Relaxed point defects in CdGaON (Pca21)

Each is one defect in a periodic cell, named by the atoms that it adds and removes. Nearby atoms may have rearranged, and its site needn't be the most stable one. Unless it was free, the lattice is the bulk crystal's, which may come from another functional.

Ag in place of one Cd atom (AgCd15Ga16N16O16, charge +1), loosely relaxed in r2SCAN:
64
Lattice="-5.8029 -6.9203 5.3472 5.8029 -6.9203 5.3472 -5.8029 6.9203 5.3472" pbc="T T T"
Cd -0.377 -1.008 2.657
N -0.607 -4.123 4.669
N -3.486 -2.804 4.659
N 2.32 -2.826 4.661
N -3.47 4.083 4.671
O -0.231 -1.059 4.941
O -3.256 -5.853 5
O 2.657 -5.878 4.963
O -3.156 1.039 5.001
Cd 0.431 -5.935 5.363
Ga -2.389 -4.201 5.417
Ga 3.418 -4.194 5.444
Ga 0.539 -2.752 5.412
Ga -5.229 -2.696 5.436
Cd -2.434 -1.01 5.364
Cd -5.377 0.978 5.372
Ga -2.34 2.717 5.413
Ga -5.234 4.129 5.43
N -2.293 -4.109 7.34
N -5.183 -2.804 7.349
N 0.612 -2.833 7.335
N -5.172 4.071 7.35
O -5.599 -5.85 7.484
O -2.632 -7.97 7.648
O 3.204 -7.973 7.648
O 0.295 -5.884 7.643
O -2.597 -1.054 7.647
O -5.513 1.033 7.654
Cd -3.382 -5.919 7.949
Cd -0.424 -7.925 8.022
Cd -3.303 0.996 8.026
Ga -3.407 -9.659 8.087
Ga 2.402 -9.653 8.085
Cd 2.501 -5.928 8.064
Ga -6.327 -4.18 8.07
Ga -0.524 -4.21 8.082
Ga -3.41 -2.729 8.092
Cd -6.232 -1.003 8.054
Cd -0.402 -1.042 8.058
Ga -6.324 2.711 8.095
N -0.58 -10.993 10.032
N -6.369 -4.138 10.006
N -0.589 -4.122 10.005
N -3.487 -2.809 10.016
O -0.279 -7.984 10.304
O -3.176 -5.866 10.254
O -6.098 -1.065 10.333
O -0.222 -1.103 10.36
Ag 0.127 -12.87 10.556
Cd -2.495 -7.905 10.708
Cd -5.353 -5.942 10.75
Cd -8.339 -0.969 10.71
Cd -2.458 -1.01 10.729
Ga -2.363 -4.207 10.75
Ga -5.26 -2.733 10.75
N -2.299 -11.025 12.699
N -8.057 -4.107 12.698
N -2.285 -4.12 12.676
N -5.175 -2.823 12.684
O -2.635 -7.969 12.992
O -5.515 -5.892 13.054
Ga -3.429 -9.653 13.441
Cd -3.295 -5.914 13.443
Ga -6.291 -4.191 13.418

Ag in place of one Cd atom (AgCd39Ga40N40O40, atomic moments summing to 0.8 μB), loosely relaxed in r2SCAN:
160
Lattice="0 13.8405 0 5.8029 6.9203 -10.6944 -11.6058 6.9203 -5.3472" pbc="T T T"
N -2.301 16.667 -14.065
N -5.201 17.963 -14.055
N -2.291 23.571 -14.062
N -5.193 24.845 -14.06
O -2.641 12.794 -13.752
O -5.582 14.91 -13.822
O -2.624 19.718 -13.748
O -5.53 21.804 -13.746
Cd -3.374 14.853 -13.451
Cd -6.198 12.843 -13.408
Cd -0.436 12.839 -13.371
Cd -0.412 19.753 -13.357
Cd -3.317 21.768 -13.355
Ga -6.34 16.585 -13.322
Ga -0.538 16.572 -13.313
Ga -3.43 18.033 -13.308
Cd -6.232 19.761 -13.345
Ga -6.334 23.49 -13.303
Ga -0.527 23.49 -13.311
Ga -3.427 24.944 -13.313
N -0.606 9.734 -11.389
N -3.505 11.024 -11.391
N 2.294 11.031 -11.393
N -6.41 16.655 -11.396
N -0.611 16.662 -11.391
N 2.295 17.947 -11.386
N -3.511 17.955 -11.388
N -6.417 23.569 -11.383
O -6.07 12.791 -11.106
O -0.277 12.794 -11.084
O -3.188 14.897 -11.129
O 2.612 14.89 -11.08
O -6.089 19.713 -11.067
O -0.276 19.716 -11.074
O -3.178 21.809 -11.073
O 2.63 21.815 -11.081
Cd -8.278 12.835 -10.7
Cd 3.306 12.849 -10.685
Cd -2.5 12.853 -10.71
Cd -5.387 14.842 -10.698
Cd 0.399 14.849 -10.689
Ga -2.383 16.571 -10.65
Cd -8.302 19.763 -10.671
Cd -2.489 19.757 -10.682
Cd 3.32 19.755 -10.677
Cd -5.392 21.764 -10.677
Cd 0.412 21.765 -10.683
Ga -2.375 9.655 -10.636
Ga 3.407 9.661 -10.614
Ga -5.275 11.104 -10.647
Ga 0.52 11.109 -10.634
Ga -8.178 16.575 -10.641
Ga 3.427 16.571 -10.637
Ga -5.277 18.028 -10.637
Ga 0.525 18.028 -10.635
Ga -8.183 23.487 -10.631
N -8.11 9.732 -8.711
N -2.296 9.734 -8.714
N 3.492 9.75 -8.706
N -5.203 11.024 -8.722
N 0.6 11.03 -8.714
N -8.096 16.656 -8.72
N -2.3 16.652 -8.723
N 3.507 16.653 -8.715
N -5.204 17.949 -8.715
N 0.606 17.946 -8.712
O 3.178 5.872 -8.399
O -5.53 7.965 -8.397
O 0.28 7.97 -8.401
O -8.422 12.797 -8.415
O -2.634 12.796 -8.417
O 3.167 12.801 -8.405
O -5.527 14.887 -8.414
O 0.267 14.887 -8.404
O -8.444 19.717 -8.396
O -2.626 19.714 -8.399
Cd -3.319 7.927 -8.011
Cd 2.493 7.924 -8.008
Ga -6.339 9.652 -7.967
Ga -0.53 9.654 -7.962
Ga -9.228 11.116 -7.966
Ga -3.434 11.108 -7.972
Ga 2.362 11.12 -7.956
Cd -6.212 12.837 -8.015
Cd -0.426 12.837 -8.012
Cd -9.113 14.846 -8.014
Cd -3.319 14.846 -8.012
Cd 2.477 14.851 -8.009
Ga -6.331 16.571 -7.967
Ga -0.533 16.575 -7.966
Ga -9.232 18.023 -7.961
Ga -3.434 18.027 -7.97
Ga 2.376 18.026 -7.962
Cd -6.233 19.754 -8.002
Cd -0.415 19.757 -8.012
Cd -9.135 21.773 -7.962
N -6.415 9.738 -6.045
N -0.612 9.738 -6.041
N -9.307 11.041 -6.045
N -3.512 11.027 -6.049
N 2.29 11.03 -6.036
N -6.404 16.645 -6.045
N -0.611 16.66 -6.042
N -9.306 17.929 -6.042
N 2.295 17.944 -6.04
N -3.515 17.95 -6.045
O -0.281 5.877 -5.727
O -9.012 7.991 -5.714
O -3.19 7.97 -5.727
O 2.627 7.967 -5.729
O -6.068 12.793 -5.732
O -0.28 12.796 -5.728
O -8.975 14.885 -5.73
O -3.173 14.89 -5.725
O 2.612 14.888 -5.731
O -6.106 19.708 -5.721
Ag -11.443 7.909 -5.477
Ga 0.527 4.192 -5.295
Cd -2.496 5.921 -5.343
Cd -5.409 7.919 -5.342
Cd 0.415 7.93 -5.342
Ga -8.189 9.652 -5.293
Ga -2.381 9.655 -5.291
Ga -11.054 11.131 -5.274
Ga -5.278 11.101 -5.288
Ga 0.522 11.109 -5.286
Cd -8.274 12.838 -5.337
Cd -2.491 12.833 -5.337
Cd -11.185 14.83 -5.334
Cd -5.385 14.844 -5.337
Cd 0.407 14.847 -5.336
Ga -8.168 16.57 -5.29
Ga -2.378 16.582 -5.291
Ga -11.067 17.983 -5.285
Ga -5.285 18.028 -5.292
Cd -8.349 19.782 -5.349
N -5.203 4.107 -3.368
N 0.608 4.114 -3.371
N -2.293 9.736 -3.368
N -5.196 11.022 -3.365
N 0.606 11.019 -3.365
N -2.3 16.664 -3.362
O -2.627 5.88 -3.055
O -5.534 7.968 -3.058
O 0.282 7.965 -3.062
O -2.618 12.792 -3.053
O -5.52 14.886 -3.053
O 0.256 14.892 -3.046
Cd -0.416 5.922 -2.67
Cd -3.327 7.933 -2.671
Cd -3.312 14.841 -2.67
Ga -0.525 2.747 -2.635
Ga -3.438 4.197 -2.621
Ga -0.526 9.646 -2.616
Ga -3.428 11.107 -2.614
Cd -0.407 12.823 -2.642
N -0.62 2.876 -0.694
N -0.609 9.706 -0.695
O -0.286 5.869 -0.387
O -0.275 12.725 -0.361

Cu in place of one Cd atom (Cd15CuGa16N16O16, charge -1), loosely relaxed in r2SCAN:
64
Lattice="-5.8029 -6.9203 5.3472 5.8029 -6.9203 5.3472 -5.8029 6.9203 5.3472" pbc="T T T"
Cd -0.375 -0.976 2.594
N -3.491 -2.795 4.649
N -3.491 4.092 4.649
N -0.616 -4.119 4.662
N 2.319 -2.837 4.665
O -0.248 -1.068 4.896
O 2.589 -5.871 4.96
O -3.167 1.043 4.976
O -3.288 -5.852 5.059
Cu -5.584 -5.895 5.238
Cd -5.393 0.988 5.34
Cd 0.396 -5.929 5.381
Ga -2.399 -4.194 5.414
Ga 3.468 -4.221 5.403
Ga -5.259 -2.786 5.407
Ga 0.533 -2.74 5.403
Cd -2.435 -1.01 5.373
Ga -2.347 2.733 5.407
Ga -5.25 4.19 5.423
N -2.289 -4.083 7.334
N -5.185 -2.798 7.332
N 0.596 -2.789 7.333
N -5.19 4.071 7.341
O -5.565 -5.856 7.543
O -2.631 -7.977 7.646
O 3.186 -7.973 7.622
O -5.528 1.037 7.628
O 0.284 -5.863 7.671
O -2.579 -1.04 7.66
Cd -3.386 -5.908 7.897
Cd -0.428 -7.93 8.035
Cd 2.513 -5.92 8.035
Ga -6.32 -4.195 8.048
Cd -6.243 -1.01 8.034
Cd -3.315 1.003 8.022
Ga -3.422 -9.666 8.091
Ga 2.38 -9.648 8.075
Ga -0.532 -4.169 8.09
Ga -3.417 -2.716 8.092
Cd -0.356 -0.954 8.125
Ga -6.343 2.717 8.086
N -0.553 -11.112 10.016
N -6.392 -4.097 9.977
N -0.6 -4.087 10.013
N -3.489 -2.782 10.018
O -3.149 -5.862 10.217
O -0.278 -8.003 10.317
O -6.111 -1.052 10.323
O -0.176 -0.991 10.401
Cd -5.358 -5.928 10.628
Cd -2.505 -7.906 10.7
Cd -8.357 -0.968 10.699
Cd -2.408 -0.969 10.69
Ga -2.38 -4.195 10.752
Ga -5.272 -2.726 10.755
N -2.299 -11.013 12.671
N -8.083 -4.106 12.678
N -2.314 -4.138 12.682
N -5.197 -2.815 12.679
O -5.538 -5.863 12.86
O -2.65 -7.941 12.99
Ga -3.43 -9.648 13.421
Ga -6.312 -4.212 13.44
Cd -3.399 -5.897 13.501

Cu in place of one Cd atom (Cd39CuGa40N40O40, charge +1, atomic moments summing to 1.8 μB), loosely relaxed in r2SCAN:
160
Lattice="0 13.8405 0 5.8029 6.9203 -10.6944 -11.6058 6.9203 -5.3472" pbc="T T T"
N -2.307 16.652 -14.069
N -5.196 17.964 -14.061
N -2.29 23.588 -14.062
N -5.195 24.881 -14.061
O -5.581 14.934 -14.009
O -2.638 12.812 -13.768
O -5.526 21.822 -13.766
O -2.624 19.719 -13.749
Cd -0.426 12.835 -13.374
Cd -6.2 12.883 -13.415
Cd -3.379 14.852 -13.41
Cd -6.218 19.774 -13.361
Cd -0.412 19.753 -13.358
Cd -3.315 21.774 -13.363
Ga -6.333 16.584 -13.347
Ga -0.536 16.567 -13.315
Ga -3.427 18.036 -13.309
Ga -6.328 23.506 -13.313
Ga -0.522 23.493 -13.311
Ga -3.426 24.96 -13.314
N -0.594 9.733 -11.389
N -3.498 11.034 -11.391
N 2.343 10.998 -11.387
N -6.394 16.628 -11.417
N -0.6 16.659 -11.391
N -3.504 17.947 -11.39
N 2.308 17.971 -11.384
N -6.406 23.578 -11.389
O -6.064 12.804 -11.123
O -0.243 12.784 -11.089
O -3.18 14.89 -11.12
O 2.642 14.901 -11.078
O -6.081 19.704 -11.08
O -0.279 19.714 -11.078
O -3.175 21.815 -11.08
O 2.63 21.795 -11.08
Ga -5.272 11.115 -10.651
Cd -8.274 12.837 -10.704
Cd -2.465 12.848 -10.701
Cd 3.309 12.842 -10.686
Cd -5.376 14.837 -10.658
Cd 0.424 14.847 -10.695
Cd -8.292 19.763 -10.682
Cd -2.488 19.76 -10.684
Cd 3.379 19.765 -10.692
Cd -5.386 21.762 -10.688
Cd 0.418 21.758 -10.685
Ga 3.455 9.61 -10.626
Ga -2.368 9.658 -10.64
Ga 0.554 11.095 -10.641
Ga -8.169 16.569 -10.648
Ga -2.373 16.57 -10.647
Ga 3.434 16.592 -10.634
Ga -5.273 18.019 -10.646
Ga 0.533 18.037 -10.637
Ga -8.178 23.49 -10.638
N -8.105 9.73 -8.713
N -2.294 9.738 -8.717
N 3.499 9.74 -8.715
N -5.207 11.023 -8.724
N 0.611 11.021 -8.72
N -2.297 16.649 -8.722
N -8.092 16.664 -8.725
N 3.51 16.665 -8.713
N -5.196 17.94 -8.722
N 0.608 17.949 -8.715
O 3.187 5.876 -8.406
O -5.523 7.965 -8.403
O 0.275 7.966 -8.4
O -8.427 12.796 -8.42
O -2.633 12.791 -8.415
O 3.176 12.797 -8.406
O -5.523 14.887 -8.393
O 0.274 14.889 -8.408
O -8.429 19.729 -8.397
O -2.624 19.708 -8.398
Cd -3.31 7.923 -8.017
Cd 2.483 7.921 -8.01
Ga -6.336 9.644 -7.968
Ga -0.526 9.652 -7.963
Ga -9.227 11.117 -7.965
Ga -3.436 11.107 -7.97
Ga 2.373 11.116 -7.962
Cd -6.218 12.835 -8.008
Cd -0.419 12.833 -8.032
Cd -3.309 14.842 -7.998
Cd -9.114 14.851 -8.018
Cd 2.488 14.852 -8.022
Ga -6.329 16.574 -7.962
Ga -0.528 16.576 -7.968
Ga -9.226 18.036 -7.968
Ga -3.428 18.022 -7.963
Ga 2.376 18.035 -7.96
Cd -6.216 19.751 -8.013
Cd -0.415 19.754 -8.002
Cd -9.146 21.772 -8.001
N -6.444 9.711 -6.041
N -0.608 9.738 -6.04
N -3.525 11.015 -6.047
N 2.301 11.025 -6.042
N -9.308 11.053 -6.045
N -6.41 16.654 -6.042
N -0.61 16.661 -6.045
N -3.513 17.942 -6.036
N 2.294 17.946 -6.035
N -9.302 17.969 -6.046
O -0.284 12.784 -5.754
O -0.272 5.872 -5.713
O -9.208 8.019 -5.709
O -3.181 7.965 -5.732
O 2.626 7.968 -5.731
O -6.083 12.786 -5.73
O -8.993 14.909 -5.735
O -3.174 14.884 -5.712
O 2.626 14.89 -5.74
O -6.121 19.714 -5.723
Cd -11.208 14.848 -5.355
Cd 0.408 14.835 -5.377
Cd -8.351 19.83 -5.36
Ga 0.525 4.181 -5.279
Cd -2.487 5.915 -5.34
Cu -11.249 7.948 -5.345
Cd -5.386 7.916 -5.34
Cd 0.414 7.928 -5.332
Ga -8.229 9.65 -5.294
Ga -2.381 9.651 -5.292
Ga -11.065 11.092 -5.283
Ga -5.295 11.094 -5.289
Ga 0.526 11.114 -5.29
Cd -2.489 12.822 -5.331
Cd -8.291 12.861 -5.335
Cd -5.391 14.843 -5.338
Ga -8.18 16.592 -5.29
Ga -2.371 16.572 -5.277
Ga -5.287 18.033 -5.288
Ga -11.064 18.07 -5.286
N -5.185 4.104 -3.365
N -2.294 9.736 -3.369
N -5.198 11.019 -3.368
N 0.608 11.039 -3.367
N 0.603 4.086 -3.348
N -2.272 16.648 -3.343
O -2.623 5.871 -3.054
O -5.528 7.966 -3.059
O -5.525 14.886 -3.058
O 0.273 14.872 -3.108
O 0.276 7.974 -3.042
O -2.603 12.788 -3.046
Cd -0.414 5.914 -2.673
Cd -3.316 7.925 -2.668
Cd -3.316 14.835 -2.671
Ga -0.5 2.686 -2.597
Ga -3.416 4.184 -2.615
Ga -0.525 9.666 -2.616
Ga -3.426 11.108 -2.615
Cd -0.393 12.846 -2.618
N -0.599 9.78 -0.693
N -0.508 2.672 -0.627
O -0.285 5.843 -0.392
O -0.17 12.927 -0.317

Cu in place of one Cd atom (Cd39CuGa40N40O40, atomic moments summing to 0.9 μB), relaxed in r2SCAN:
160
Lattice="0 13.8405 0 5.8029 6.9203 -10.6944 -11.6058 6.9203 -5.3472" pbc="T T T"
N -2.303 16.659 -14.07
N -5.196 17.962 -14.061
N -2.29 23.583 -14.063
N -5.195 24.877 -14.06
O -5.594 14.925 -13.997
O -2.638 12.807 -13.762
O -5.529 21.819 -13.765
O -2.624 19.721 -13.75
Cd -3.394 14.854 -13.455
Cd -0.429 12.836 -13.377
Cd -6.199 12.88 -13.411
Ga -6.335 16.579 -13.35
Cd -6.22 19.768 -13.363
Cd -0.414 19.753 -13.36
Cd -3.317 21.774 -13.363
Ga -0.537 16.571 -13.318
Ga -3.428 18.033 -13.313
Ga -6.329 23.506 -13.314
Ga -0.523 23.495 -13.311
Ga -3.426 24.956 -13.315
N -0.597 9.736 -11.389
N -3.5 11.033 -11.391
N 2.331 11.005 -11.386
N -6.397 16.632 -11.418
N -0.6 16.661 -11.393
N -3.506 17.952 -11.391
N 2.307 17.971 -11.385
N -6.409 23.577 -11.391
O -6.066 12.803 -11.118
O -0.252 12.789 -11.09
O -3.183 14.896 -11.141
O 2.641 14.902 -11.08
O -6.084 19.708 -11.079
O -0.28 19.717 -11.078
O -3.176 21.815 -11.079
O 2.627 21.798 -11.077
Ga -5.272 11.114 -10.65
Cd -8.277 12.837 -10.704
Cd 3.311 12.841 -10.687
Cd -2.477 12.856 -10.714
Cd -5.374 14.841 -10.67
Cd 0.421 14.849 -10.697
Ga -8.168 16.574 -10.651
Ga -2.375 16.57 -10.655
Cd -8.297 19.766 -10.679
Cd -2.49 19.761 -10.684
Cd 3.371 19.766 -10.688
Cd -5.39 21.764 -10.688
Cd 0.416 21.763 -10.683
Ga 3.456 9.622 -10.627
Ga -2.368 9.66 -10.64
Ga 0.549 11.101 -10.641
Ga 3.436 16.594 -10.635
Ga -5.275 18.02 -10.649
Ga 0.533 18.037 -10.639
Ga -8.177 23.491 -10.636
N -8.107 9.727 -8.713
N -2.295 9.738 -8.716
N 3.494 9.746 -8.713
N -5.206 11.025 -8.724
N 0.606 11.028 -8.718
N -2.3 16.649 -8.727
N -8.094 16.663 -8.727
N 3.509 16.665 -8.715
N -5.198 17.944 -8.723
N 0.606 17.949 -8.716
O 3.182 5.876 -8.406
O -5.524 7.965 -8.405
O 0.274 7.969 -8.399
O -8.428 12.797 -8.421
O -2.635 12.795 -8.422
O 3.174 12.8 -8.407
O -5.524 14.887 -8.401
O 0.273 14.891 -8.412
O -8.434 19.73 -8.398
O -2.625 19.709 -8.399
Cd -3.313 7.926 -8.015
Cd 2.487 7.925 -8.014
Ga -6.338 9.649 -7.969
Ga -0.527 9.658 -7.963
Ga -9.229 11.112 -7.967
Ga -3.437 11.109 -7.973
Ga 2.369 11.117 -7.963
Cd -6.219 12.834 -8.01
Cd -0.424 12.837 -8.028
Cd -3.312 14.844 -7.999
Cd -9.114 14.851 -8.019
Cd 2.486 14.854 -8.023
Ga -6.331 16.575 -7.967
Ga -0.531 16.577 -7.971
Ga -9.227 18.035 -7.968
Ga -3.432 18.022 -7.967
Ga 2.374 18.033 -7.962
Cd -6.222 19.753 -8.012
Cd -0.414 19.755 -8.003
Cd -9.15 21.778 -7.968
N -6.438 9.72 -6.043
N -0.608 9.739 -6.039
N -3.521 11.023 -6.048
N 2.297 11.029 -6.041
N -9.308 11.051 -6.048
N -6.409 16.651 -6.045
N -0.61 16.662 -6.048
N -3.513 17.943 -6.039
N 2.293 17.947 -6.038
N -9.301 17.962 -6.046
O -0.274 5.874 -5.716
O -9.166 8.01 -5.698
O -3.183 7.967 -5.73
O 2.625 7.97 -5.731
O -6.082 12.79 -5.73
O -0.283 12.791 -5.748
O -8.991 14.905 -5.735
O -3.173 14.888 -5.715
O 2.624 14.892 -5.746
O -6.114 19.711 -5.725
Cu -11.349 7.925 -5.364
Cd -11.207 14.848 -5.354
Cd 0.411 14.842 -5.363
Cd -8.355 19.827 -5.362
Ga 0.527 4.182 -5.281
Cd -2.49 5.915 -5.341
Cd -5.397 7.919 -5.344
Cd 0.413 7.93 -5.333
Ga -8.223 9.644 -5.299
Ga -2.38 9.656 -5.294
Ga -11.063 11.082 -5.285
Ga -5.291 11.095 -5.293
Ga 0.527 11.115 -5.29
Cd -2.489 12.827 -5.33
Cd -8.294 12.854 -5.338
Cd -5.389 14.844 -5.336
Ga -8.176 16.589 -5.292
Ga -2.368 16.577 -5.278
Ga -5.285 18.03 -5.291
Ga -11.06 18.064 -5.284
N -5.188 4.106 -3.367
N 0.601 4.092 -3.353
N -2.294 9.738 -3.369
N -5.195 11.023 -3.37
N 0.607 11.04 -3.365
N -2.275 16.653 -3.346
O -2.625 5.873 -3.056
O -5.527 7.968 -3.06
O -5.523 14.887 -3.055
O 0.27 14.875 -3.097
O 0.274 7.974 -3.043
O -2.603 12.791 -3.045
Cd -0.413 5.913 -2.67
Cd -3.316 7.927 -2.67
Cd -3.312 14.841 -2.665
Ga -0.503 2.698 -2.593
Ga -3.42 4.184 -2.615
Ga -0.526 9.668 -2.617
Ga -3.427 11.11 -2.615
Cd -0.391 12.846 -2.621
N -0.6 9.777 -0.693
N -0.525 2.686 -0.632
O -0.282 5.846 -0.388
O -0.176 12.915 -0.314

V in place of one Ga atom (Cd16Ga15N16O16V, charge +2), loosely relaxed in r2SCAN:
64
Lattice="-5.8029 -6.9203 5.3472 5.8029 -6.9203 5.3472 -5.8029 6.9203 5.3472" pbc="T T T"
Cd -0.395 -1.008 2.674
N -0.614 -4.09 4.64
N 2.303 -2.811 4.644
N -3.615 -2.858 4.694
N -3.506 4.108 4.652
O -3.179 -5.869 4.937
O 2.675 -5.865 4.953
O -0.286 -1.042 4.96
O -3.185 1.048 4.973
Cd -5.364 -5.936 5.343
Cd 0.445 -5.895 5.342
Cd -2.468 -0.993 5.337
Ga -2.348 -4.239 5.423
Ga 3.396 -4.173 5.429
V -5.282 -2.702 5.408
Ga 0.525 -2.724 5.405
Cd -5.376 1.06 5.358
Ga -2.374 2.74 5.406
Ga -5.278 4.199 5.403
N -5.184 -2.858 7.22
N -2.296 -4.112 7.323
N 0.607 -2.805 7.321
N -5.194 4.096 7.318
O -2.624 -7.963 7.649
O -5.526 -5.868 7.603
O 0.279 -5.861 7.632
O -2.65 -1.055 7.592
O -5.53 1.031 7.618
O 3.17 -7.981 7.718
Cd -0.425 -7.891 7.933
Cd -3.321 -5.917 8.043
Cd 2.482 -5.912 8.04
Cd -0.43 -1.006 8.033
Cd -3.311 1.003 8.016
Ga -3.432 -9.652 8.07
Ga 2.36 -9.661 8.051
Ga -6.362 -4.241 8.084
Ga -0.521 -4.176 8.074
Ga -3.383 -2.732 8.078
Cd -6.224 -1.003 8.067
Ga -6.331 2.731 8.067
N -0.553 -10.925 10.047
N -6.403 -4.101 9.988
N -0.62 -4.09 9.992
N -3.518 -2.804 9.982
O -0.192 -8.038 10.321
O -3.185 -5.862 10.323
O -6.069 -1.036 10.302
O -0.296 -1.037 10.313
Cd -2.54 -7.904 10.687
Cd -5.399 -5.914 10.741
Ga -5.278 -2.728 10.743
Cd -8.297 -1.001 10.704
Cd -2.494 -1.008 10.745
Ga -2.381 -4.175 10.751
N -2.301 -11.025 12.677
N -8.084 -4.102 12.684
N -2.306 -4.097 12.678
N -5.203 -2.799 12.668
O -2.589 -7.985 12.954
O -5.528 -5.858 13.053
Ga -3.434 -9.646 13.43
Cd -3.295 -5.938 13.351
Ga -6.323 -4.17 13.401

Na in place of one Cd atom (Cd15Ga16N16NaO16, charge +1), relaxed in r2SCAN:
64
Lattice="-5.8029 -6.9203 5.3472 5.8029 -6.9203 5.3472 -5.8029 6.9203 5.3472" pbc="T T T"
Cd -0.512 -1.161 2.599
N -0.59 -4.052 4.679
N -3.504 -2.833 4.679
N 2.305 -2.797 4.669
N -3.493 4.069 4.698
O -0.25 -1.005 4.842
O -2.908 -5.919 4.858
O 2.568 -5.862 4.94
O -3.173 1.029 5.066
Cd 0.367 -5.906 5.367
Ga -2.368 -4.215 5.411
Ga 0.533 -2.685 5.404
Cd -2.447 -1.029 5.368
Cd -5.404 0.949 5.381
Ga -2.323 2.703 5.417
Ga -5.277 4.115 5.422
Ga 3.305 -4.208 5.488
Ga -5.226 -2.647 5.482
O -5.957 -5.05 6.196
N -2.341 -4.09 7.343
N 0.556 -2.781 7.327
N -5.136 4.057 7.337
N 3.354 -4.078 7.386
N -5.218 -2.629 7.389
O 0.231 -5.881 7.631
O -2.64 -1.044 7.636
O -2.629 -7.976 7.665
O 3.128 -7.94 7.689
O -5.532 1.056 7.658
Cd -0.375 -7.977 7.938
Ga -6.427 -4.018 7.9
Cd -3.324 1.006 8.007
Ga -3.392 -9.674 8.109
Ga 2.373 -9.672 8.114
Cd -3.081 -5.944 8.107
Cd 2.425 -5.898 8.136
Ga -0.537 -4.184 8.075
Ga -3.457 -2.704 8.12
Cd -0.499 -1.062 8.144
Ga -6.302 2.73 8.122
Cd -6.261 -0.921 8.21
N -6.374 -4.192 9.88
N -0.59 -4.173 9.992
N -3.497 -2.816 10.033
O -0.275 -7.992 10.215
Na -10.859 0.64 10.151
N -0.607 -11.067 10.349
O -3.176 -5.872 10.36
O -0.352 -1.188 10.398
O -6.056 -1.108 10.47
Cd -2.444 -7.944 10.743
Cd -8.295 -1.04 10.735
Cd -2.525 -0.961 10.734
Cd -5.374 -5.934 10.813
Ga -2.343 -4.163 10.762
Ga -5.261 -2.826 10.767
N -8.004 -4.114 12.734
N -2.241 -4.043 12.673
N -5.195 -2.943 12.724
O -2.63 -7.983 13.003
O -5.46 -5.952 13.134
Cd -3.18 -5.899 13.316
Ga -3.506 -9.613 13.479
Ga -6.275 -4.3 13.565

Na in place of one Cd atom (Cd15Ga16N16NaO16, atomic moments summing to 0.7 μB), loosely relaxed in r2SCAN:
64
Lattice="-5.8029 -6.9203 5.3472 5.8029 -6.9203 5.3472 -5.8029 6.9203 5.3472" pbc="T T T"
Cd -0.395 -0.981 2.622
N -0.591 -4.086 4.644
N -3.497 -2.817 4.644
N 2.311 -2.802 4.641
N -3.513 4.105 4.648
O -0.251 -1.041 4.934
O -3.139 -5.857 4.952
O 2.639 -5.872 4.952
O -3.17 1.043 4.975
Cd 0.405 -5.915 5.335
Cd -2.445 -1.009 5.344
Na -5.343 -5.968 5.375
Ga -2.361 -4.199 5.402
Ga 3.359 -4.191 5.441
Ga -5.221 -2.665 5.43
Ga 0.529 -2.721 5.405
Cd -5.383 1.006 5.361
Ga -2.381 2.742 5.395
Ga -5.294 4.189 5.39
N -2.29 -4.095 7.319
N -5.196 -2.817 7.324
N 0.607 -2.813 7.318
N -5.195 4.099 7.314
O -2.634 -7.965 7.637
O 3.174 -7.968 7.647
O 0.285 -5.867 7.615
O -2.622 -1.048 7.62
O -5.535 1.045 7.642
O -5.545 -5.852 7.658
Cd -0.428 -7.904 7.999
Cd -3.351 -5.9 7.979
Cd 2.487 -5.92 8.04
Cd -6.235 -1.009 8.034
Cd -3.324 0.995 8.012
Ga 2.38 -9.653 8.073
Ga -3.437 -9.646 8.065
Ga -6.33 -4.195 8.087
Ga -0.528 -4.188 8.074
Ga -3.421 -2.73 8.079
Cd -0.408 -1.009 8.072
Ga -6.333 2.743 8.075
N -0.691 -10.852 9.937
N -6.415 -4.089 10.007
N -0.607 -4.127 9.991
N -3.51 -2.808 9.995
O -0.289 -7.969 10.295
O -3.189 -5.856 10.282
O -0.293 -1.077 10.31
O -6.088 -1.044 10.308
Cd -2.512 -7.887 10.694
Cd -5.389 -5.911 10.676
Ga -2.377 -4.187 10.744
Ga -5.276 -2.721 10.741
Cd -8.325 -0.984 10.69
Cd -2.463 -1.013 10.707
N -2.298 -11.027 12.678
N -8.108 -4.106 12.672
N -2.297 -4.103 12.663
N -5.197 -2.799 12.67
O -2.634 -7.967 12.97
O -5.53 -5.863 12.999
Ga -6.325 -4.193 13.334
Ga -3.436 -9.649 13.427
Cd -3.309 -5.908 13.41
